Relaxed structures from a DFT study of Ta in place of Ga at the 180° domain wall on (21-30) in wurtzite GaN

They can include metastable forms and reference structures, such as a clean host or a free molecule. Learned potentials proposed many of the starting structures, and made any amorphous part.

The defect with the wall at one place (Ga107N108Ta, charge +2), relaxed in r2SCAN+rVV10:
216
Lattice="10.3488 0 0 0 8.4054 0 -0.0001 2.9988 28.1843" pbc="T T T"
N 2.786 0.243 0.393
N 7.96 0.243 0.393
Ga 4.76 0.259 0.398
Ga 9.934 0.258 0.397
N 0.198 2.027 0.743
Ga 2.173 2.011 0.742
N 5.372 2.028 0.743
Ga 7.347 2.011 0.742
N 2.782 5.657 1.442
Ga 4.761 5.66 1.448
N 7.956 5.657 1.442
Ga 9.935 5.66 1.447
Ga 2.152 7.441 1.742
Ga 7.326 7.441 1.742
N 0.214 7.449 1.759
N 5.388 7.449 1.76
Ga 4.738 2.649 2.442
Ga 9.912 2.648 2.441
N 2.797 2.65 2.455
N 7.971 2.65 2.456
N 0.211 4.439 2.801
Ga 2.153 4.445 2.784
N 5.385 4.44 2.803
Ga 7.327 4.445 2.784
N 2.793 8.051 3.489
Ga 4.738 8.054 3.485
N 7.967 8.051 3.489
Ga 9.913 8.054 3.483
N 0.206 1.445 3.837
Ga 2.154 1.442 3.827
N 5.38 1.446 3.838
Ga 7.327 1.442 3.827
N 2.793 5.046 4.531
Ga 4.739 5.047 4.522
N 7.967 5.046 4.532
Ga 9.913 5.047 4.519
N 0.206 6.846 4.873
Ga 2.155 6.847 4.857
N 5.38 6.847 4.875
Ga 7.329 6.847 4.858
N 2.792 2.046 5.571
Ga 4.74 2.045 5.555
N 7.967 2.046 5.571
Ga 9.914 2.044 5.552
N 0.206 3.843 5.913
Ga 2.155 3.845 5.896
N 5.379 3.845 5.917
Ga 7.326 3.845 5.896
N 2.791 7.448 6.609
Ga 4.739 7.449 6.59
N 7.966 7.448 6.61
Ga 9.913 7.449 6.586
Ga 2.153 0.842 6.934
Ga 7.324 0.842 6.933
N 0.204 0.842 6.955
N 5.378 0.843 6.957
N 2.79 4.447 7.649
Ga 4.737 4.449 7.628
N 7.965 4.447 7.65
Ga 9.911 4.449 7.616
N 0.203 6.245 7.992
Ga 2.153 6.247 7.971
N 5.376 6.247 7.996
Ga 7.322 6.247 7.971
N 2.787 1.444 8.69
Ga 4.736 1.444 8.668
N 7.961 1.444 8.691
Ga 9.906 1.442 8.658
N 0.203 3.241 9.028
Ga 2.154 3.243 9.005
N 5.372 3.245 9.036
Ga 7.315 3.243 8.999
N 2.785 6.847 9.729
Ga 4.734 6.849 9.706
N 7.962 6.846 9.73
Ga 9.907 6.849 9.691
Ga 2.154 8.646 10.049
Ga 7.313 8.643 10.044
N 0.202 8.648 10.069
N 5.37 8.649 10.078
Ga 4.735 3.853 10.742
Ga 9.891 3.879 10.691
N 7.957 3.847 10.768
N 2.78 3.85 10.764
N 0.197 5.648 11.118
N 5.367 5.648 11.116
Ga 2.152 5.653 11.096
Ga 7.308 5.653 11.094
N 2.78 9.244 11.81
Ga 4.736 9.237 11.796
N 7.956 9.248 11.811
Ga 9.892 9.198 11.767
Ga 2.212 2.639 12.121
Ga 7.283 2.628 12.085
N 0.196 2.643 12.15
N 5.359 2.648 12.159
N 7.957 6.245 12.849
N 2.78 6.251 12.847
Ga 4.735 6.252 12.833
Ga 9.891 6.292 12.801
N 5.366 8.047 13.201
Ga 7.304 8.049 13.187
N 0.197 8.059 13.203
Ga 2.154 8.051 13.193
Ga 4.739 3.245 13.894
N 7.987 3.247 13.889
Ta 9.935 3.248 13.896
N 2.763 3.252 13.89
N 5.368 5.042 14.237
N 0.206 5.062 14.245
Ga 2.213 5.076 14.252
Ga 7.289 5.1 14.256
N 2.791 8.644 14.934
Ga 4.739 8.642 14.946
N 7.967 8.643 14.927
Ga 9.893 8.599 14.951
N 0.181 2.032 15.262
Ga 2.26 2.028 15.287
N 5.347 2.039 15.254
Ga 7.306 1.997 15.282
N 2.779 5.663 15.962
Ga 4.764 5.679 15.972
N 7.965 5.661 15.951
Ga 9.926 5.711 16.021
Ga 2.19 7.439 16.325
N 5.37 7.45 16.304
Ga 7.338 7.433 16.32
N 0.21 7.461 16.311
N 2.243 2.642 17.092
N 7.412 2.64 17.082
Ga 5.432 2.663 17.122
Ga 0.296 2.668 17.182
N 4.828 4.433 17.441
N 10.001 4.428 17.441
Ga 2.86 4.421 17.471
Ga 8.015 4.407 17.465
N 2.247 8.056 18.143
N 7.42 8.055 18.137
Ga 0.275 8.064 18.187
Ga 5.438 8.06 18.172
Ga 2.881 9.835 18.483
Ga 8.041 9.839 18.47
N 9.983 9.848 18.463
N 4.812 9.851 18.459
N 2.225 5.049 19.155
N 7.401 5.05 19.151
Ga 0.287 5.053 19.182
Ga 5.46 5.05 19.172
Ga 2.873 6.845 19.518
N 4.813 6.841 19.502
Ga 8.042 6.846 19.513
N 9.985 6.841 19.501
Ga 0.284 10.454 20.231
N 2.229 10.451 20.189
Ga 5.46 10.455 20.218
N 7.406 10.45 20.185
N 4.817 3.846 20.535
N 9.989 3.846 20.536
Ga 2.871 3.842 20.561
Ga 8.042 3.842 20.557
N 2.228 7.446 21.231
N 7.403 7.445 21.229
Ga 0.282 7.446 21.258
Ga 5.457 7.447 21.255
Ga 2.867 9.246 21.594
N 4.815 9.247 21.574
Ga 8.038 9.246 21.591
N 9.988 9.245 21.577
Ga 0.279 4.445 22.289
N 2.226 4.446 22.269
Ga 5.453 4.445 22.286
N 7.401 4.446 22.268
Ga 2.866 6.245 22.632
N 4.814 6.244 22.616
Ga 8.04 6.245 22.63
N 9.987 6.243 22.617
Ga 0.277 9.847 23.329
N 2.226 9.848 23.31
Ga 5.451 9.848 23.326
N 7.4 9.848 23.309
Ga 2.868 3.243 23.663
N 4.814 3.244 23.653
Ga 8.041 3.242 23.662
N 9.988 3.243 23.654
N 2.226 6.843 24.349
N 7.401 6.843 24.348
Ga 0.279 6.847 24.36
Ga 5.453 6.847 24.359
Ga 2.868 8.641 24.7
N 4.814 8.644 24.696
Ga 8.042 8.641 24.699
N 9.988 8.643 24.697
Ga 0.28 3.844 25.4
N 2.221 3.849 25.383
Ga 5.454 3.844 25.399
N 7.396 3.849 25.382
Ga 2.869 5.641 25.743
N 4.81 5.639 25.73
Ga 8.043 5.641 25.743
N 9.984 5.638 25.731
N 2.219 9.245 26.425
N 7.393 9.245 26.425
Ga 0.281 9.254 26.442
Ga 5.455 9.254 26.441
Ga 2.847 11.034 26.736
N 4.825 11.038 26.743
Ga 8.021 11.034 26.736
N 10 11.038 26.742
Ga 0.26 6.278 27.443
N 2.235 6.261 27.443
Ga 5.434 6.278 27.443
N 7.409 6.261 27.443
Ga 2.847 8.031 27.787
N 4.822 8.046 27.792
Ga 8.021 8.031 27.786
N 9.996 8.046 27.792

The defect with the wall at one place (Ga107N108Ta, charge +2), relaxed in r2SCAN+rVV10:
216
Lattice="10.3488 0 0 0 8.4054 0 -0.0001 2.9988 28.1843" pbc="T T T"
N 2.788 0.243 0.393
N 7.962 0.243 0.393
Ga 4.762 0.258 0.398
Ga 9.937 0.258 0.398
N 0.2 2.028 0.742
Ga 2.175 2.011 0.741
N 5.374 2.028 0.743
Ga 7.349 2.011 0.741
N 2.784 5.657 1.442
Ga 4.763 5.66 1.448
N 7.958 5.656 1.443
Ga 9.937 5.66 1.447
Ga 2.154 7.441 1.742
Ga 7.328 7.441 1.743
N 0.216 7.449 1.76
N 5.39 7.449 1.76
Ga 4.739 2.649 2.441
Ga 9.913 2.648 2.44
N 2.799 2.65 2.455
N 7.973 2.65 2.455
N 0.212 4.439 2.801
Ga 2.155 4.445 2.784
N 5.387 4.44 2.803
Ga 7.328 4.445 2.784
N 2.794 8.051 3.489
Ga 4.739 8.054 3.485
N 7.968 8.051 3.49
Ga 9.914 8.054 3.483
N 0.207 1.446 3.836
Ga 2.154 1.442 3.826
N 5.381 1.446 3.838
Ga 7.328 1.442 3.826
N 2.794 5.046 4.531
Ga 4.74 5.047 4.522
N 7.968 5.046 4.532
Ga 9.914 5.047 4.519
N 0.206 6.846 4.873
Ga 2.156 6.847 4.857
N 5.381 6.847 4.875
Ga 7.329 6.847 4.858
N 2.792 2.046 5.57
Ga 4.74 2.046 5.554
N 7.967 2.046 5.571
Ga 9.914 2.045 5.551
N 0.206 3.844 5.914
Ga 2.154 3.846 5.896
N 5.379 3.845 5.918
Ga 7.326 3.846 5.896
N 2.791 7.449 6.609
Ga 4.739 7.449 6.59
N 7.965 7.449 6.61
Ga 9.912 7.449 6.586
Ga 2.152 0.843 6.932
Ga 7.323 0.842 6.933
N 0.203 0.843 6.954
N 5.377 0.844 6.956
N 2.788 4.448 7.648
Ga 4.736 4.449 7.628
Ga 9.909 4.45 7.616
N 7.964 4.448 7.651
N 0.202 6.246 7.992
Ga 2.151 6.247 7.971
N 5.374 6.248 7.996
Ga 7.32 6.248 7.971
N 2.785 1.445 8.688
Ga 4.733 1.445 8.666
N 7.959 1.446 8.69
Ga 9.904 1.444 8.657
N 0.2 3.243 9.028
Ga 2.152 3.244 9.004
N 5.37 3.246 9.037
Ga 7.313 3.244 9.001
N 2.782 6.847 9.729
Ga 4.731 6.849 9.706
N 7.959 6.847 9.731
Ga 9.904 6.85 9.691
Ga 2.151 8.647 10.046
Ga 7.31 8.644 10.042
N 5.367 8.65 10.076
N 0.199 8.65 10.068
Ga 4.732 3.855 10.743
Ga 9.886 3.883 10.689
N 7.953 3.849 10.77
N 2.777 3.851 10.764
N 0.193 5.651 11.118
Ga 2.148 5.654 11.096
N 5.363 5.65 11.118
Ga 7.305 5.655 11.095
N 2.776 9.245 11.805
Ga 4.731 9.238 11.793
Ga 9.886 9.199 11.763
N 7.952 9.25 11.808
N 0.191 2.646 12.15
Ga 2.21 2.64 12.121
Ga 7.281 2.63 12.091
N 5.354 2.647 12.161
N 2.774 6.253 12.849
Ga 4.732 6.251 12.838
Ga 9.887 6.292 12.804
N 7.952 6.25 12.853
N 0.192 8.063 13.199
Ga 2.15 8.055 13.19
N 5.361 8.051 13.197
Ga 7.299 8.056 13.188
N 2.751 3.242 13.892
Ga 4.731 3.245 13.891
N 7.985 3.244 13.89
Ta 9.931 3.247 13.893
N 5.356 5.044 14.241
N 0.193 5.059 14.242
Ga 2.21 5.071 14.245
Ga 7.282 5.098 14.248
N 2.784 8.648 14.927
Ga 4.734 8.637 14.94
Ga 9.887 8.591 14.947
N 7.958 8.652 14.927
N 0.2 2.035 15.287
Ga 2.21 2.027 15.316
N 5.364 2.043 15.277
Ga 7.285 2.008 15.34
N 2.793 5.646 15.978
N 7.966 5.642 15.97
Ga 4.738 5.655 16.008
Ga 9.889 5.684 16.066
N 0.199 7.446 16.3
Ga 2.187 7.44 16.308
N 5.36 7.442 16.294
Ga 7.331 7.436 16.305
N 2.776 2.658 17.003
Ga 4.76 2.679 17.019
N 7.964 2.659 16.993
Ga 9.927 2.689 17.077
N 5.369 4.447 17.346
N 0.205 4.451 17.345
Ga 2.186 4.435 17.364
Ga 7.336 4.43 17.361
N 2.244 8.045 18.13
N 7.414 8.042 18.125
Ga 0.277 8.064 18.172
Ga 5.436 8.061 18.158
Ga 2.859 9.811 18.514
N 4.831 9.835 18.481
Ga 8.018 9.804 18.513
N 10 9.829 18.492
Ga 0.277 5.063 19.227
N 2.249 5.053 19.18
Ga 5.441 5.06 19.215
N 7.421 5.052 19.176
Ga 2.878 6.839 19.512
N 4.813 6.848 19.499
Ga 8.047 6.837 19.508
N 9.987 6.848 19.497
Ga 0.291 10.452 20.223
N 2.229 10.453 20.197
Ga 5.461 10.452 20.211
N 7.402 10.453 20.195
N 4.815 3.838 20.541
N 9.989 3.837 20.54
Ga 2.876 3.842 20.554
Ga 8.046 3.844 20.55
N 2.232 7.448 21.227
N 7.408 7.448 21.225
Ga 0.287 7.452 21.258
Ga 5.462 7.453 21.254
Ga 2.873 9.244 21.6
N 4.819 9.249 21.578
Ga 8.044 9.244 21.598
N 9.992 9.248 21.58
Ga 0.285 4.444 22.294
N 2.231 4.444 22.269
Ga 5.46 4.444 22.292
N 7.406 4.443 22.268
Ga 2.869 6.244 22.627
N 4.818 6.244 22.613
Ga 8.042 6.244 22.626
N 9.991 6.243 22.613
Ga 0.281 9.848 23.33
N 2.229 9.848 23.313
Ga 5.455 9.848 23.328
N 7.404 9.848 23.312
Ga 2.871 3.243 23.663
N 4.817 3.243 23.655
Ga 8.045 3.243 23.663
N 9.991 3.243 23.655
N 2.23 6.843 24.346
N 7.404 6.843 24.346
Ga 0.282 6.847 24.358
Ga 5.457 6.847 24.357
Ga 2.872 8.64 24.701
N 4.817 8.643 24.697
Ga 8.045 8.64 24.7
N 9.991 8.643 24.697
Ga 0.283 3.844 25.401
N 2.225 3.849 25.384
Ga 5.457 3.844 25.401
N 7.399 3.849 25.383
Ga 2.872 5.641 25.742
N 4.813 5.639 25.73
Ga 8.046 5.641 25.742
N 9.987 5.639 25.73
N 2.221 9.245 26.426
N 7.396 9.245 26.426
Ga 0.284 9.253 26.442
Ga 5.458 9.253 26.442
Ga 2.849 11.034 26.737
N 4.828 11.038 26.743
Ga 8.024 11.034 26.736
N 10.002 11.037 26.743
Ga 0.262 6.278 27.442
N 2.238 6.261 27.442
Ga 5.436 6.278 27.442
N 7.412 6.261 27.442
Ga 2.85 8.03 27.787
N 4.824 8.046 27.793
Ga 8.024 8.03 27.787
N 9.998 8.046 27.793
